Relaxed structures from a DFT study of these cases:
- methoxo(methyl)bis(methylcyclopentadienyl)hafnium adsorbed on a full inhibitor layer of acetic acid (bound by AcOH + NH2* → C2H3O2* + NH3; 4.3 per nm²) on amorphous Si3N4 with 4.3 NH2 and 4.3 NH per nm²
- the reaction N-H* + Hf(MeCp)2Me(OMe) → N-Hf(MeCp)2Me* + MeOH (Hf(MeCp)2Me(OMe) = methoxo(methyl)bis(methylcyclopentadienyl)hafnium) at a full inhibitor layer of acetic acid (bound by AcOH + NH2* → C2H3O2* + NH3; 4.3 per nm²) on amorphous Si3N4 with 4.3 NH2 and 4.3 NH per nm²
- the reaction N-H* + Hf(MeCp)2Me(OMe) → N-Hf(MeCp)2(OMe)* + CH4 (Hf(MeCp)2Me(OMe) = methoxo(methyl)bis(methylcyclopentadienyl)hafnium) at a full inhibitor layer of acetic acid (bound by AcOH + NH2* → C2H3O2* + NH3; 4.3 per nm²) on amorphous Si3N4 with 4.3 NH2 and 4.3 NH per nm²
- the reaction [C2H3O2]* + Hf(MeCp)2Me(OMe) → Me* + [C2H3O2]Hf(MeCp)2(OMe) (Hf(MeCp)2Me(OMe) = methoxo(methyl)bis(methylcyclopentadienyl)hafnium) at a full inhibitor layer of acetic acid (bound by AcOH + NH2* → C2H3O2* + NH3; 4.3 per nm²) on amorphous Si3N4 with 4.3 NH2 and 4.3 NH per nm²
- methoxo(methyl)bis(methylcyclopentadienyl)hafnium adsorbed on a full inhibitor layer of acetic acid (bound by AcOH + NH2* → C2H3O2* + NH3; 4.3 per nm²), less one molecule per cell, on amorphous Si3N4 with 4.3 NH2 and 4.3 NH per nm²
- the reaction N-H* + Hf(MeCp)2Me(OMe) → N-Hf(MeCp)2(OMe)* + CH4 (Hf(MeCp)2Me(OMe) = methoxo(methyl)bis(methylcyclopentadienyl)hafnium) at a full inhibitor layer of acetic acid (bound by AcOH + NH2* → C2H3O2* + NH3; 4.3 per nm²), less one molecule per cell, on amorphous Si3N4 with 4.3 NH2 and 4.3 NH per nm²
- the reaction [C2H3O2]* + Hf(MeCp)2Me(OMe) → Me* + [C2H3O2]Hf(MeCp)2(OMe) (Hf(MeCp)2Me(OMe) = methoxo(methyl)bis(methylcyclopentadienyl)hafnium) at a full inhibitor layer of acetic acid (bound by AcOH + NH2* → C2H3O2* + NH3; 4.3 per nm²), less one molecule per cell, on amorphous Si3N4 with 4.3 NH2 and 4.3 NH per nm²
- the reaction N-H* + Hf(MeCp)2Me(OMe) → N-Hf(MeCp)2Me* + MeOH (Hf(MeCp)2Me(OMe) = methoxo(methyl)bis(methylcyclopentadienyl)hafnium) at a full inhibitor layer of acetic acid (bound by AcOH + NH2* → C2H3O2* + NH3; 4.3 per nm²), less one molecule per cell, on amorphous Si3N4 with 4.3 NH2 and 4.3 NH per nm²

They can include metastable forms and reference structures, such as a clean host or a free molecule. Learned potentials proposed many of the starting structures, and made any amorphous part.

A slab (C23H49HfN41O10Si31), relaxed in r2SCAN+rVV10 with the first 39 atoms held:
155
Lattice="10.7284 0 0 0.5929 10.8538 0 0 0 27.5" pbc="T T F"
H 2.188 4.547 6
H 5.754 2.33 6.18
H 10.494 4.261 6.169
H 3.997 7.335 6.398
H 6.981 8.052 6.417
H 3.483 2.948 6.589
H 6.258 10.457 6.727
H 5.228 4.859 6.786
Si 1.007 4.577 6.898
H 1.956 8.568 7.009
H 10.335 1.802 7.178
N 3.734 6.919 7.282
Si 5.192 1.868 7.478
N 3.711 2.662 7.536
N 8.811 6.255 7.483
H 2.967 10.382 7.474
N 5.474 0.144 7.553
H 8.732 0.884 7.605
H 11.187 8.916 7.608
N 0.959 6.191 7.706
Si 7.428 7.49 7.714
N 8.138 0.096 7.828
Si 4.791 5.75 7.882
Si 2.231 7.385 7.867
N 10.335 8.554 8.019
N 1.193 3.546 8.275
Si 10.277 6.88 8.401
N 3.258 10.443 8.433
Si 10.619 2.415 8.501
N 6.178 6.616 8.522
Si 6.697 0.455 8.707
N 6.376 2.136 8.839
Si 2.889 3.427 8.774
Si 9.291 9.658 8.783
Si 8.696 4.95 8.914
N 7.897 8.588 8.904
N 9.094 3.269 8.985
N 3.942 4.813 9.137
N 2.371 7.853 9.543
Si 2.259 0.799 9.617
N 0.538 1.14 9.58
Si 3.476 9.265 9.64
Si 7.49 3.034 9.829
N 9.798 5.97 9.788
N 7.275 4.743 9.895
N 3.077 2.274 10
N 4.98 8.652 10.02
Si 6.637 8.925 10.033
Si 6.421 6.204 10.21
N 7.128 10.529 10.343
N 9.671 10.483 10.318
Si 3.932 5.098 10.827
N 3.408 10.566 10.808
Si 10.546 0.222 10.921
Si 1.955 7.089 11.117
N 7.048 7.59 11.075
N 5.004 6.302 11.224
N 2.306 5.34 11.305
N 7.76 2.46 11.454
Si 10.027 5.756 11.453
Si 8.456 10.274 11.513
Si 3.681 2.459 11.61
N 4.662 3.809 11.64
Si 4.699 7.955 11.629
N 10.486 4.071 11.721
N 0.976 9.664 11.685
N 11.11 7.05 11.775
N 3.041 7.992 12.146
N 4.748 1.254 12.155
Si 9.415 2.734 12.236
N 10.479 1.35 12.29
Si 1.396 4.198 12.259
Si 4.365 10.706 12.256
N 8.986 8.821 12.398
Si 6.455 1.674 12.492
H 5.073 4.106 12.521
N 8.742 6.022 12.545
Si 7.931 7.495 12.501
N 2.226 2.71 12.564
Si 10.677 8.55 12.554
N 5.276 9.287 12.601
N 7.396 0.329 12.862
Si 2.143 9.332 12.946
H 8.4 5.256 13.11
Si 1.28 1.392 13.21
N 2.343 0.001 13.318
H 5.54 9.182 13.574
O 9.02 3.267 13.754
O 1.09 4.9 13.78
H 7.972 10.735 13.765
O 6.257 2.633 13.866
O 7.045 7.631 13.923
H 3.721 5.889 14.017
N 0.93 8.704 13.992
O 6.297 5.531 14.136
H 3.494 4.209 14.513
C 6.539 6.61 14.638
H 3.655 8.032 14.602
O 0.802 1.857 14.723
C 1.794 5.464 14.706
C 3.254 5.241 14.766
O 5.421 0.882 15.008
C 5.749 2.048 14.977
C 8.858 2.826 15.018
H 9.164 7.378 15.009
H 9.569 10.054 15.143
O 8.614 1.683 15.3
O 1.193 6.198 15.505
C 3.358 8.531 15.534
H 3.699 9.567 15.451
H 3.178 0.904 15.816
C 1.499 2.209 15.839
H 9.954 4.446 15.84
H 8.207 4.686 15.769
H 3.626 5.514 15.75
H 5.832 4.003 15.863
C 9.43 7.947 15.884
C 9.67 9.339 15.944
C 8.99 3.957 15.986
C 5.647 2.972 16.149
C 6.344 6.928 16.078
Hf 1.189 8.208 16.085
O 1.395 3.323 16.285
H 6.336 7.999 16.268
H 3.944 8.083 16.339
H 5.424 6.477 16.44
C 2.325 1.139 16.458
H 1.761 0.211 16.563
H 4.664 2.864 16.608
H 7.172 6.49 16.64
H 6.385 2.646 16.885
H 10.081 0.867 17.018
H 8.898 3.597 17.008
C 9.713 7.399 17.151
C 10.128 9.657 17.249
H 2.673 1.471 17.431
H 9.673 6.354 17.42
C 9.786 0.17 17.8
H 4.908 10.455 17.913
C 10.14 8.446 17.987
H 8.865 0.567 18.237
H 3.525 5.5 18.239
C 3.382 6.57 18.33
C 2.133 7.222 18.272
H 1.198 6.698 18.411
C 2.377 8.623 18.476
H 10.543 0.165 18.587
C 4.372 7.527 18.59
H 5.433 7.34 18.695
C 3.771 8.79 18.662
H 1.655 9.371 18.77
C 4.495 10.078 18.857
H 10.445 8.348 19.017
H 3.839 10.851 19.262
H 5.334 9.956 19.545

A slab (C10H33N41O10Si31), relaxed in r2SCAN+rVV10 with the first 39 atoms held:
125
Lattice="10.7284 0 0 0.5929 10.8538 0 0 0 25" pbc="T T F"
H 2.188 4.547 6
H 5.754 2.33 6.18
H 10.494 4.261 6.169
H 3.997 7.335 6.398
H 6.981 8.052 6.418
H 3.483 2.948 6.589
H 6.258 10.457 6.727
H 5.228 4.859 6.786
Si 1.007 4.577 6.898
H 1.956 8.568 7.009
H 10.335 1.802 7.179
N 3.734 6.919 7.282
Si 5.192 1.868 7.478
N 3.711 2.662 7.536
N 8.811 6.255 7.483
H 2.967 10.382 7.474
N 5.474 0.144 7.553
H 8.732 0.884 7.606
H 11.187 8.916 7.608
N 0.959 6.191 7.706
Si 7.428 7.49 7.714
N 8.138 0.096 7.828
Si 4.791 5.75 7.882
Si 2.231 7.385 7.867
N 10.335 8.554 8.019
N 1.193 3.546 8.275
Si 10.277 6.88 8.401
N 3.258 10.443 8.433
Si 10.619 2.415 8.501
N 6.178 6.616 8.522
Si 6.697 0.455 8.707
N 6.376 2.136 8.839
Si 2.889 3.427 8.774
Si 9.291 9.658 8.783
Si 8.696 4.95 8.914
N 7.897 8.588 8.904
N 9.094 3.269 8.985
N 3.942 4.813 9.137
N 2.371 7.853 9.543
Si 2.261 0.793 9.617
N 0.537 1.143 9.573
Si 3.484 9.26 9.635
Si 7.493 3.037 9.838
N 9.795 5.962 9.79
N 7.269 4.744 9.879
N 3.082 2.263 9.989
N 4.979 8.63 10.013
Si 6.634 8.92 10.032
Si 6.419 6.2 10.213
N 7.104 10.529 10.343
N 9.641 10.508 10.315
Si 3.931 5.092 10.829
N 3.417 10.558 10.809
Si 10.514 0.261 10.9
Si 1.967 7.067 11.103
N 7.045 7.588 11.083
N 5.011 6.29 11.238
N 2.298 5.335 11.273
N 7.774 2.503 11.475
Si 10.028 5.747 11.452
Si 8.42 10.296 11.515
Si 3.669 2.456 11.602
N 4.66 3.799 11.633
Si 4.706 7.942 11.637
N 0.96 9.687 11.625
N 0.384 7.047 11.75
N 10.506 4.104 11.818
N 3.036 7.998 12.136
N 4.749 1.265 12.16
N 10.466 1.36 12.282
Si 9.417 2.761 12.276
Si 1.437 4.23 12.321
Si 4.382 10.712 12.258
Si 10.651 8.56 12.437
N 8.975 8.833 12.366
Si 6.443 1.719 12.502
N 2.217 2.699 12.545
N 8.706 5.995 12.514
Si 7.939 7.489 12.504
H 4.921 4.105 12.567
N 5.254 9.282 12.602
Si 2.146 9.363 12.843
N 7.3 0.306 12.863
Si 1.281 1.392 13.189
N 2.938 10.843 13.307
H 8.711 5.461 13.378
H 5.773 9.228 13.463
H 7.734 0.201 13.772
O 6.281 2.732 13.829
O 9.081 3.165 13.856
O 1.303 4.93 13.86
O 6.973 7.588 13.871
N 0.881 8.785 13.88
O 3.501 5.259 14.17
C 2.357 5.34 14.571
H 0.99 8.082 14.595
O 0.823 1.733 14.734
C 5.692 2.264 14.969
C 6.967 6.878 15.018
O 5.33 1.119 15.088
C 9.015 2.549 15.059
O 8.614 1.423 15.212
O 7.828 6.081 15.305
H 4.877 6.95 15.292
H 4.846 4.078 15.624
C 1.629 1.771 15.835
H 10.459 3.835 15.924
C 1.983 5.905 15.908
C 5.776 7.209 15.857
C 5.553 3.334 15.998
H 0.927 6.164 15.96
O 2.29 2.741 16.095
H 6.508 3.84 16.144
H 2.609 6.768 16.135
H 5.753 8.282 16.06
H 2.512 10.557 16.054
C 9.467 3.451 16.161
H 8.802 4.314 16.22
C 1.527 0.529 16.653
H 2.188 5.133 16.652
H 0.476 0.308 16.847
H 5.805 6.646 16.786
H 5.182 2.906 16.924
H 9.474 2.909 17.103
H 2.092 0.633 17.575

A slab (C24H53HfN41O11Si31), relaxed in r2SCAN+rVV10 with the first 39 atoms held:
161
Lattice="10.7284 0 0 0.5929 10.8538 0 0 0 27.5" pbc="T T F"
H 2.188 4.547 6
H 5.754 2.33 6.18
H 10.494 4.261 6.169
H 3.997 7.335 6.398
H 6.981 8.052 6.417
H 3.483 2.948 6.589
H 6.258 10.457 6.727
H 5.228 4.859 6.786
Si 1.007 4.577 6.898
H 1.956 8.568 7.009
H 10.335 1.802 7.178
N 3.734 6.919 7.282
Si 5.192 1.868 7.478
N 3.711 2.662 7.536
N 8.811 6.255 7.483
H 2.967 10.382 7.474
N 5.474 0.144 7.553
H 8.732 0.884 7.605
H 11.187 8.916 7.608
N 0.959 6.191 7.706
Si 7.428 7.49 7.714
N 8.138 0.096 7.828
Si 4.791 5.75 7.882
Si 2.231 7.385 7.867
N 10.335 8.554 8.019
N 1.193 3.546 8.275
Si 10.277 6.88 8.401
N 3.258 10.443 8.433
Si 10.619 2.415 8.501
N 6.178 6.616 8.522
Si 6.697 0.455 8.707
N 6.376 2.136 8.839
Si 2.889 3.427 8.774
Si 9.291 9.658 8.783
Si 8.696 4.95 8.914
N 7.897 8.588 8.904
N 9.094 3.269 8.985
N 3.942 4.813 9.137
N 2.371 7.853 9.543
Si 2.249 0.791 9.611
N 0.528 1.143 9.588
Si 3.462 9.267 9.645
Si 7.482 3.044 9.848
N 9.814 5.955 9.802
N 3.108 2.237 9.947
N 7.27 4.753 9.882
N 4.957 8.644 10.021
Si 6.609 8.927 10.01
Si 6.41 6.21 10.212
N 7.109 10.525 10.335
N 9.66 10.478 10.314
Si 3.937 5.092 10.826
N 3.366 10.562 10.823
Si 10.523 0.235 10.925
Si 1.956 7.084 11.117
N 7.014 7.618 11.082
N 2.288 5.345 11.211
N 5.003 6.302 11.23
Si 3.691 2.434 11.548
N 7.757 2.518 11.501
Si 10.03 5.754 11.479
Si 8.433 10.252 11.489
N 4.69 3.773 11.582
Si 4.691 7.953 11.657
N 0.93 9.668 11.707
N 0.386 7.04 11.825
N 10.518 4.129 11.923
N 4.731 1.231 12.142
N 3.01 8.014 12.166
N 10.451 1.36 12.294
Si 9.412 2.759 12.289
Si 1.493 4.234 12.286
Si 4.318 10.705 12.287
N 2.209 2.674 12.422
N 8.971 8.802 12.386
Si 6.417 1.667 12.497
H 4.917 4.076 12.529
N 8.666 5.984 12.486
Si 7.914 7.478 12.492
Si 10.643 8.546 12.546
N 5.17 9.278 12.677
N 7.296 0.257 12.822
Si 2.093 9.348 12.956
Si 1.283 1.434 13.167
H 8.455 5.314 13.215
N 2.284 0.006 13.338
H 5.985 9.394 13.26
H 7.845 0.249 13.675
O 3.916 5.321 13.735
O 1.714 4.865 13.838
O 8.99 3.145 13.874
O 6.985 7.64 13.861
O 6.237 2.505 13.956
N 0.839 8.76 14.056
C 2.893 5.211 14.373
O 0.824 1.999 14.687
H 10.597 6.514 14.69
C 6.466 6.799 14.781
O 5.421 0.638 14.933
H 10.568 4.785 14.914
O 6.795 5.64 14.866
O 8.819 1.203 14.995
C 5.712 1.808 15.01
C 8.824 2.414 14.983
H 4.633 7.796 15.099
H 9.097 5.702 15.223
H 8.366 9.915 15.23
O 2.933 2.491 15.251
C 10.175 5.714 15.3
C 1.773 2.408 15.562
H 3.512 10.258 15.598
C 5.522 7.524 15.674
C 2.858 5.481 15.833
H 8.376 7.316 15.849
H 3.145 6.514 15.997
H 5.98 8.457 16
H 0.464 0.34 16.132
H 5.721 3.667 16.099
H 7.902 4.007 16.056
Hf 11.125 8.788 16.14
C 8.748 9.485 16.14
C 8.65 3.234 16.218
C 5.581 2.602 16.269
H 3.593 4.833 16.311
H 1.879 5.34 16.262
H 10.466 5.84 16.341
H 9.584 3.731 16.455
H 5.25 6.908 16.526
C 8.745 8.109 16.464
C 3.051 10.328 16.573
H 4.598 2.394 16.679
C 1.63 10.562 16.818
C 1.238 2.789 16.908
H 0.94 3.837 16.884
H 6.32 2.229 16.978
H 8.374 2.587 17.045
H 5.746 10.332 17.09
H 0.375 2.195 17.185
O 1.459 7.599 17.179
C 9.313 10.167 17.239
H 8.894 0.375 17.291
H 2.024 2.661 17.65
C 9.246 7.937 17.779
C 3.717 10.324 17.778
C 5.185 10.149 18.006
H 8.675 5.899 18.108
C 9.604 9.212 18.246
C 1.525 10.77 18.254
C 2.094 7.252 18.373
H 3.114 7.651 18.378
H 5.44 9.147 18.372
H 2.141 6.161 18.478
C 9.331 6.654 18.542
H 10.344 6.246 18.561
H 4.948 0 18.764
H 0.036 0.203 18.781
C 2.761 10.591 18.815
H 1.566 7.671 19.236
H 10.05 9.415 19.208
H 9.027 6.81 19.579
H 2.994 10.654 19.871

A slab (C23H49HfN41O11Si31), relaxed in r2SCAN+rVV10 with the first 39 atoms held:
156
Lattice="10.7284 0 0 0.5929 10.8538 0 0 0 27.5" pbc="T T F"
H 2.188 4.547 6
H 5.754 2.33 6.18
H 10.494 4.261 6.169
H 3.997 7.335 6.398
H 6.981 8.052 6.417
H 3.483 2.948 6.589
H 6.258 10.457 6.727
H 5.228 4.859 6.786
Si 1.007 4.577 6.898
H 1.956 8.568 7.009
H 10.335 1.802 7.178
N 3.734 6.919 7.282
Si 5.192 1.868 7.478
N 3.711 2.662 7.536
N 8.811 6.255 7.483
H 2.967 10.382 7.474
N 5.474 0.144 7.553
H 8.732 0.884 7.605
H 11.187 8.916 7.608
N 0.959 6.191 7.706
Si 7.428 7.49 7.714
N 8.138 0.096 7.828
Si 4.791 5.75 7.882
Si 2.231 7.385 7.867
N 10.335 8.554 8.019
N 1.193 3.546 8.275
Si 10.277 6.88 8.401
N 3.258 10.443 8.433
Si 10.619 2.415 8.501
N 6.178 6.616 8.522
Si 6.697 0.455 8.707
N 6.376 2.136 8.839
Si 2.889 3.427 8.774
Si 9.291 9.658 8.783
Si 8.696 4.95 8.914
N 7.897 8.588 8.904
N 9.094 3.269 8.985
N 3.942 4.813 9.137
N 2.371 7.853 9.543
Si 2.252 0.792 9.614
N 0.529 1.14 9.588
Si 3.47 9.265 9.642
Si 7.484 3.041 9.837
N 9.805 5.962 9.8
N 7.272 4.75 9.887
N 3.105 2.242 9.956
N 4.965 8.641 10.025
Si 6.621 8.922 10.024
Si 6.411 6.205 10.208
N 7.117 10.524 10.347
N 9.663 10.473 10.32
Si 3.935 5.092 10.829
N 3.377 10.559 10.82
Si 10.529 0.229 10.926
Si 1.955 7.076 11.11
N 7.043 7.595 11.067
N 2.284 5.339 11.218
N 5.005 6.299 11.236
N 7.763 2.5 11.474
Si 10.028 5.751 11.472
Si 8.441 10.257 11.506
Si 3.69 2.445 11.561
N 4.695 3.778 11.585
Si 4.683 7.947 11.653
N 0.937 9.663 11.706
N 10.505 4.107 11.845
N 0.385 7.039 11.806
N 4.74 1.242 12.146
N 3.013 8.002 12.16
N 10.464 1.351 12.301
Si 9.416 2.746 12.252
Si 1.456 4.23 12.277
Si 4.341 10.71 12.273
N 2.211 2.69 12.443
N 8.973 8.799 12.4
Si 6.433 1.676 12.492
H 4.929 4.077 12.531
N 8.717 6.004 12.544
Si 7.912 7.471 12.493
Si 10.654 8.533 12.547
N 5.208 9.284 12.633
N 7.332 0.284 12.84
Si 2.114 9.345 12.937
Si 1.295 1.433 13.179
H 8.397 5.278 13.174
N 2.307 0.001 13.331
H 5.849 9.303 13.409
H 7.784 0.221 13.744
O 3.741 5.25 13.749
O 9 3.175 13.806
O 1.516 4.884 13.848
O 6.919 7.597 13.832
O 6.257 2.564 13.913
N 0.882 8.734 14.04
C 2.707 5.214 14.38
O 0.851 1.97 14.71
O 6.799 5.542 14.724
H 8.534 9.247 14.735
C 6.512 6.714 14.764
O 5.476 0.74 14.989
C 5.772 1.911 15.008
C 8.879 2.626 15.016
O 8.7 1.446 15.219
O 2.959 2.499 15.27
H 9.167 6.675 15.252
H 4.87 7.916 15.397
C 1.798 2.401 15.584
H 3.019 10.654 15.639
C 8.823 8.849 15.692
C 2.671 5.54 15.824
C 5.717 7.383 15.836
H 9.857 4.271 15.901
H 5.704 3.826 15.976
H 8.105 4.345 15.955
H 3.171 6.49 15.976
C 9.161 7.49 15.964
C 8.959 3.677 16.071
Hf 0.504 8.745 16.119
H 10.587 0.464 16.243
C 5.711 2.768 16.231
H 1.661 5.614 16.207
H 3.231 4.765 16.349
H 6.347 8.132 16.321
H 5.374 6.65 16.561
C 2.548 10.612 16.613
H 4.83 2.485 16.799
H 6.596 2.546 16.831
C 1.276 2.786 16.933
C 8.971 9.582 16.882
C 1.132 10.763 16.889
H 1.179 3.868 16.978
H 5.212 10.441 17.029
H 8.821 10.647 16.977
H 8.97 3.236 17.064
H 0.319 2.336 17.157
O 1.686 7.748 17.225
C 9.469 7.386 17.349
H 10.577 5.555 17.619
H 2.006 2.474 17.679
C 3.222 10.485 17.818
C 9.368 8.678 17.898
C 4.697 10.31 17.981
C 9.825 6.162 18.124
H 8.946 5.53 18.275
C 1.009 10.759 18.326
C 2.27 7.289 18.399
H 3.329 7.566 18.422
H 4.957 9.323 18.38
H 2.195 6.197 18.472
H 4.511 0.189 18.686
H 10.224 0.053 18.872
H 9.584 8.927 18.926
C 2.266 10.582 18.871
H 10.218 6.43 19.105
H 1.787 7.738 19.273
H 2.493 10.514 19.928

A slab (C10H33N41O10Si31), relaxed in r2SCAN+rVV10 with the first 39 atoms held:
125
Lattice="10.7284 0 0 0.5929 10.8538 0 0 0 25" pbc="T T F"
H 2.188 4.547 6
H 5.754 2.33 6.18
H 10.494 4.261 6.169
H 3.997 7.335 6.398
H 6.981 8.052 6.418
H 3.483 2.948 6.589
H 6.258 10.457 6.727
H 5.228 4.859 6.786
Si 1.007 4.577 6.898
H 1.956 8.568 7.009
H 10.335 1.802 7.179
N 3.734 6.919 7.282
Si 5.192 1.868 7.478
N 3.711 2.662 7.536
N 8.811 6.255 7.483
H 2.967 10.382 7.474
N 5.474 0.144 7.553
H 8.732 0.884 7.606
H 11.187 8.916 7.608
N 0.959 6.191 7.706
Si 7.428 7.49 7.714
N 8.138 0.096 7.828
Si 4.791 5.75 7.882
Si 2.231 7.385 7.867
N 10.335 8.554 8.019
N 1.193 3.546 8.275
Si 10.277 6.88 8.401
N 3.258 10.443 8.433
Si 10.619 2.415 8.501
N 6.178 6.616 8.522
Si 6.697 0.455 8.707
N 6.376 2.136 8.839
Si 2.889 3.427 8.774
Si 9.291 9.658 8.783
Si 8.696 4.95 8.914
N 7.897 8.588 8.904
N 9.094 3.269 8.985
N 3.942 4.813 9.137
N 2.371 7.853 9.543
Si 2.264 0.797 9.613
N 0.544 1.153 9.575
Si 3.471 9.263 9.64
Si 7.49 3.037 9.844
N 9.808 5.955 9.795
N 7.275 4.751 9.898
N 3.101 2.258 9.976
N 4.972 8.641 9.99
Si 6.619 8.933 10.015
Si 6.403 6.205 10.215
N 7.108 10.534 10.337
N 9.65 10.53 10.298
Si 3.918 5.088 10.824
N 3.402 10.563 10.812
Si 10.526 0.263 10.898
Si 1.98 7.07 11.11
N 6.966 7.626 11.126
N 4.986 6.292 11.213
N 2.288 5.331 11.262
N 7.765 2.489 11.483
Si 10.038 5.748 11.467
Si 8.437 10.295 11.487
Si 3.67 2.445 11.593
N 4.645 3.8 11.64
Si 4.738 7.953 11.628
N 0.966 9.679 11.604
N 0.401 7.034 11.785
N 10.507 4.116 11.894
N 3.052 8.017 12.122
N 4.741 1.244 12.156
N 10.459 1.351 12.286
Si 9.42 2.747 12.299
N 8.995 8.824 12.299
Si 4.348 10.707 12.272
Si 1.464 4.232 12.359
Si 10.663 8.564 12.434
Si 6.435 1.687 12.497
N 2.21 2.673 12.504
H 5.018 4.1 12.537
N 8.722 6.036 12.524
Si 7.94 7.52 12.508
N 5.199 9.277 12.668
Si 2.142 9.364 12.846
N 7.279 0.261 12.853
H 8.319 5.28 13.064
Si 1.275 1.402 13.207
H 6.065 9.423 13.167
N 2.912 10.851 13.319
H 7.715 0.13 13.758
O 6.197 2.67 13.834
O 8.962 3.167 13.851
O 1.698 4.812 13.881
N 0.866 8.82 13.878
O 7.145 7.76 13.964
O 6.177 5.748 14.106
C 6.297 6.874 14.535
H 1.018 8.152 14.62
O 0.845 1.975 14.683
H 10.072 5.628 14.653
C 5.394 2.207 14.85
C 1.472 5.733 14.831
H 3.78 3.56 14.853
C 8.667 2.483 14.984
O 5.33 1.036 15.122
O 8.789 1.288 15.087
O 2.354 6.471 15.199
C 10.837 5.66 15.43
H 5.035 8.344 15.369
C 4.616 3.294 15.511
H 5.215 4.195 15.619
H 7.806 4.311 15.72
C 5.57 7.451 15.7
H 1.218 10.453 15.862
H 2.297 0.107 16.016
C 0.889 1.697 16.007
H 10.79 4.712 15.974
C 8.211 3.374 16.094
H 10.67 6.488 16.115
H 4.865 6.732 16.104
C 1.284 0.306 16.371
H 4.218 2.944 16.459
H 6.29 7.774 16.454
H 7.476 2.838 16.693
H 9.072 3.571 16.735
O 0.605 2.566 16.792
H 1.225 0.184 17.449

A slab (C24H53HfN41O11Si31), relaxed in r2SCAN+rVV10 with the first 39 atoms held:
161
Lattice="10.7284 0 0 0.5929 10.8538 0 0 0 27.5" pbc="T T F"
H 2.188 4.547 6
H 5.754 2.33 6.18
H 10.494 4.261 6.169
H 3.997 7.335 6.398
H 6.981 8.052 6.417
H 3.483 2.948 6.589
H 6.258 10.457 6.727
H 5.228 4.859 6.786
Si 1.007 4.577 6.898
H 1.956 8.568 7.009
H 10.335 1.802 7.178
N 3.734 6.919 7.282
Si 5.192 1.868 7.478
N 3.711 2.662 7.536
N 8.811 6.255 7.483
H 2.967 10.382 7.474
N 5.474 0.144 7.553
H 8.732 0.884 7.605
H 11.187 8.916 7.608
N 0.959 6.191 7.706
Si 7.428 7.49 7.714
N 8.138 0.096 7.828
Si 4.791 5.75 7.882
Si 2.231 7.385 7.867
N 10.335 8.554 8.019
N 1.193 3.546 8.275
Si 10.277 6.88 8.401
N 3.258 10.443 8.433
Si 10.619 2.415 8.501
N 6.178 6.616 8.522
Si 6.697 0.455 8.707
N 6.376 2.136 8.839
Si 2.889 3.427 8.774
Si 9.291 9.658 8.783
Si 8.696 4.95 8.914
N 7.897 8.588 8.904
N 9.094 3.269 8.985
N 3.942 4.813 9.137
N 2.371 7.853 9.543
Si 2.27 0.797 9.607
N 0.555 1.164 9.571
Si 3.468 9.262 9.64
N 9.796 5.962 9.807
Si 7.486 3.042 9.856
N 7.273 4.755 9.893
N 3.096 2.261 9.976
N 4.97 8.638 9.973
Si 6.613 8.939 10.006
Si 6.41 6.213 10.226
N 7.108 10.537 10.319
N 9.661 10.577 10.266
Si 3.923 5.078 10.821
N 3.411 10.568 10.805
Si 10.539 0.271 10.884
Si 1.994 7.063 11.114
N 4.991 6.278 11.222
N 6.915 7.662 11.167
N 2.293 5.319 11.265
Si 8.455 10.296 11.441
N 7.747 2.52 11.523
Si 10.001 5.769 11.488
Si 3.661 2.442 11.587
N 4.654 3.785 11.631
Si 4.782 7.956 11.622
N 0.988 9.68 11.564
N 0.416 7.018 11.796
N 10.473 4.136 11.958
N 4.739 1.246 12.136
N 3.074 8.015 12.122
N 9.035 8.82 12.174
N 10.466 1.353 12.282
Si 9.404 2.738 12.334
Si 4.348 10.708 12.268
Si 1.45 4.247 12.37
Si 10.68 8.57 12.389
Si 6.425 1.654 12.501
N 2.211 2.693 12.522
N 8.648 6.059 12.511
H 4.953 4.067 12.558
Si 7.916 7.591 12.573
N 5.196 9.286 12.675
N 7.279 0.224 12.81
Si 2.151 9.369 12.824
H 6.111 9.515 13.038
Si 1.276 1.401 13.195
N 2.32 0.005 13.302
H 8.511 5.436 13.299
H 5.696 5.401 13.626
H 7.84 0.209 13.664
N 0.861 8.845 13.848
O 9.014 2.985 13.947
O 1.714 4.888 13.875
O 6.232 2.478 13.976
C 7.28 8.008 14.27
H 7.393 9.084 14.418
C 5.111 5.524 14.534
H 4.436 6.377 14.453
H 6.253 7.75 14.508
H 1.001 8.193 14.607
O 0.848 1.89 14.713
H 4.461 4.658 14.687
H 10.052 4.86 14.759
C 1.307 5.722 14.831
O 5.316 0.62 14.873
O 8.744 0.998 14.998
C 5.653 1.776 14.99
C 8.918 2.193 15.045
H 10.124 6.624 14.955
H 7.932 7.506 14.987
C 10.594 5.675 15.224
O 2.096 6.466 15.37
O 7.233 5.351 15.613
C 6.051 5.667 15.697
H 3.002 0.44 15.817
C 1.567 2.001 15.868
H 3.584 8.136 16.051
H 4.482 3.052 16.216
C 5.455 2.552 16.25
C 9.036 2.939 16.33
H 8.441 3.85 16.301
H 10.545 5.588 16.309
H 1.99 10.768 16.265
C 2.119 0.722 16.396
O 1.669 3.076 16.403
H 6.221 3.309 16.383
H 5.943 9.398 16.352
H 10.077 3.231 16.473
O 5.504 6.147 16.772
C 3.949 8.594 16.959
H 5.434 1.854 17.086
H 8.733 2.285 17.144
C 5.207 9.236 17.124
H 2.399 0.838 17.441
H 2.791 5.347 17.564
H 1.551 7.456 17.654
H 8.179 5.999 17.829
C 3.263 8.616 18.188
C 1.876 8.13 18.446
Hf 5.324 7.146 18.519
H 1.182 8.976 18.475
C 5.294 9.67 18.46
H 6.932 3.753 18.569
H 3.357 4.01 18.576
C 3.02 5.052 18.593
C 7.726 6.373 18.736
H 8.161 8.554 18.651
H 6.13 10.187 18.905
C 4.12 9.249 19.135
H 2.098 5.096 19.182
O 4.015 5.865 19.168
C 7.694 7.721 19.156
H 1.804 7.61 19.402
C 6.741 4.122 19.577
C 6.976 5.593 19.652
H 5.711 3.878 19.844
H 3.885 9.422 20.176
H 7.405 3.585 20.259
C 6.919 7.785 20.342
C 6.482 6.475 20.645
H 6.704 8.672 20.918
H 5.838 6.193 21.465
